Relaxed structures from a DFT study of the Σ11 (332)[1-10] symmetric tilt grain boundary in fcc Ir

They can include metastable forms and reference structures, such as a clean host or a free molecule. Learned potentials proposed many of the starting structures, and made any amorphous part.

One form of the boundary (Ir60), relaxed in r2SCAN:
60
Lattice="2.7188 0 0 0 12.7524 0 0 0 25.1436" pbc="T T T"
Ir 0.68 10.701 0.394
Ir 2.039 0.284 0.74
Ir 0.68 2.595 1.127
Ir 2.039 4.915 1.578
Ir 0.68 7.271 1.947
Ir 2.039 9.529 2.416
Ir 0.68 11.898 2.8
Ir 2.039 1.46 3.185
Ir 0.68 3.737 3.612
Ir 2.039 6.115 3.97
Ir 0.68 8.356 4.563
Ir 2.039 10.697 4.798
Ir 0.68 0.404 5.219
Ir 2.039 2.598 5.828
Ir 0.68 4.945 5.897
Ir 0.68 11.321 6.94
Ir 2.039 8.974 7.009
Ir 0.68 6.781 7.618
Ir 2.039 4.321 8.04
Ir 0.68 1.98 8.274
Ir 2.039 12.491 8.867
Ir 0.68 10.114 9.225
Ir 2.039 7.836 9.652
Ir 0.68 5.521 10.038
Ir 2.039 3.153 10.422
Ir 0.68 0.895 10.89
Ir 2.039 11.291 11.259
Ir 0.68 8.972 11.711
Ir 2.039 6.66 12.097
Ir 0.68 4.325 12.444
Ir 2.039 2.051 12.965
Ir 0.68 12.469 13.312
Ir 2.039 10.157 13.698
Ir 0.68 7.838 14.15
Ir 2.039 5.482 14.519
Ir 0.68 3.223 14.987
Ir 2.039 0.855 15.372
Ir 0.68 11.293 15.757
Ir 2.039 9.015 16.184
Ir 0.68 6.637 16.542
Ir 2.039 4.396 17.135
Ir 0.68 2.055 17.369
Ir 2.039 12.348 17.791
Ir 0.68 10.155 18.4
Ir 2.039 7.807 18.469
Ir 2.039 1.431 19.512
Ir 0.68 3.779 19.581
Ir 2.039 5.972 20.19
Ir 0.68 8.432 20.612
Ir 2.039 10.772 20.846
Ir 0.68 0.261 21.439
Ir 2.039 2.639 21.797
Ir 0.68 4.916 22.224
Ir 2.039 7.231 22.609
Ir 0.68 9.599 22.993
Ir 2.039 11.858 23.462
Ir 0.68 1.461 23.831
Ir 2.039 3.781 24.282
Ir 0.68 6.093 24.669
Ir 2.039 8.427 25.015

One form of the boundary (Ir58), relaxed in r2SCAN:
{"group": "Pnnm", "cell": {"a": 12.752, "b": 24.326, "c": 2.719}, "sites": [["Ir", "2d", 0, 0.5, 0.5], ["Ir", "4g", 0.0015, 0.6812, 0], ["Ir", "4g", 0.0238, 0.227, 0.5], ["Ir", "4g", 0.0461, 0.9501, 0.5], ["Ir", "4g", 0.0476, 0.1317, 0], ["Ir", "4g", 0.091, 0.5992, 0.5], ["Ir", "4g", 0.0919, 0.4144, 0], ["Ir", "4g", 0.1369, 0.8481, 0.5], ["Ir", "4g", 0.1379, 0.0321, 0], ["Ir", "4g", 0.1513, 0.7537, 0], ["Ir", "4g", 0.1802, 0.3257, 0.5], ["Ir", "4g", 0.183, 0.5161, 0], ["Ir", "4g", 0.2, 0.2102, 0], ["Ir", "4g", 0.2278, 0.9308, 0], ["Ir", "4g", 0.231, 0.1176, 0.5]]}

One form of the boundary (Ir58), relaxed in r2SCAN:
{"group": "Pnnm", "cell": {"a": 12.752, "b": 24.296, "c": 2.719}, "sites": [["Ir", "2d", 0, 0.5, 0.5], ["Ir", "4g", 0.027, 0.3178, 0.5], ["Ir", "4g", 0.0452, 0.9502, 0.5], ["Ir", "4g", 0.048, 0.1329, 0], ["Ir", "4g", 0.0488, 0.7675, 0], ["Ir", "4g", 0.0926, 0.4107, 0], ["Ir", "4g", 0.0935, 0.5985, 0.5], ["Ir", "4g", 0.1307, 0.8515, 0.5], ["Ir", "4g", 0.1358, 0.2177, 0.5], ["Ir", "4g", 0.1382, 0.033, 0], ["Ir", "4g", 0.1804, 0.5156, 0], ["Ir", "4g", 0.1845, 0.7057, 0.5], ["Ir", "4g", 0.1996, 0.3048, 0], ["Ir", "4g", 0.228, 0.9324, 0], ["Ir", "4g", 0.2308, 0.1177, 0.5]]}

The cleaved cell (Ir60), relaxed in r2SCAN:
60
Lattice="2.7188 0 0 0 12.7524 0 0 0 38.1436" pbc="T T F"
Ir 0.682 11.196 6.971
Ir 2.041 8.958 7.33
Ir 0.682 6.685 7.733
Ir 2.041 4.358 8.136
Ir 0.682 2.072 8.531
Ir 2.041 12.53 8.817
Ir 0.682 10.143 9.321
Ir 2.041 7.807 9.753
Ir 0.682 5.509 10.129
Ir 2.041 3.183 10.542
Ir 0.682 0.862 10.947
Ir 2.041 11.31 11.327
Ir 0.682 8.986 11.749
Ir 2.041 6.662 12.186
Ir 0.682 4.345 12.563
Ir 2.041 2.057 13.027
Ir 0.682 12.482 13.387
Ir 2.041 10.163 13.769
Ir 0.682 7.845 14.231
Ir 2.041 5.496 14.625
Ir 0.682 3.223 15.064
Ir 2.041 0.86 15.445
Ir 0.682 11.3 15.837
Ir 2.041 9.024 16.258
Ir 0.682 6.652 16.634
Ir 2.041 4.403 17.219
Ir 0.682 2.057 17.444
Ir 2.041 12.357 17.873
Ir 0.682 10.167 18.494
Ir 2.041 7.826 18.556
Ir 2.041 1.45 19.588
Ir 0.682 3.791 19.65
Ir 2.041 5.981 20.27
Ir 0.682 8.433 20.699
Ir 2.041 10.779 20.925
Ir 0.682 0.275 21.51
Ir 2.041 2.648 21.886
Ir 0.682 4.924 22.307
Ir 2.041 7.236 22.699
Ir 0.682 9.599 23.079
Ir 2.041 11.872 23.519
Ir 0.682 1.468 23.913
Ir 2.041 3.786 24.375
Ir 0.682 6.106 24.756
Ir 2.041 8.433 25.117
Ir 0.682 10.721 25.581
Ir 2.041 0.286 25.957
Ir 0.682 2.61 26.394
Ir 2.041 4.934 26.817
Ir 0.682 7.238 27.197
Ir 2.041 9.559 27.601
Ir 0.682 11.885 28.014
Ir 2.041 1.431 28.391
Ir 0.682 3.767 28.823
Ir 2.041 6.154 29.326
Ir 0.682 8.448 29.613
Ir 2.041 10.735 30.007
Ir 0.682 0.309 30.411
Ir 2.041 2.582 30.814
Ir 0.682 4.82 31.172
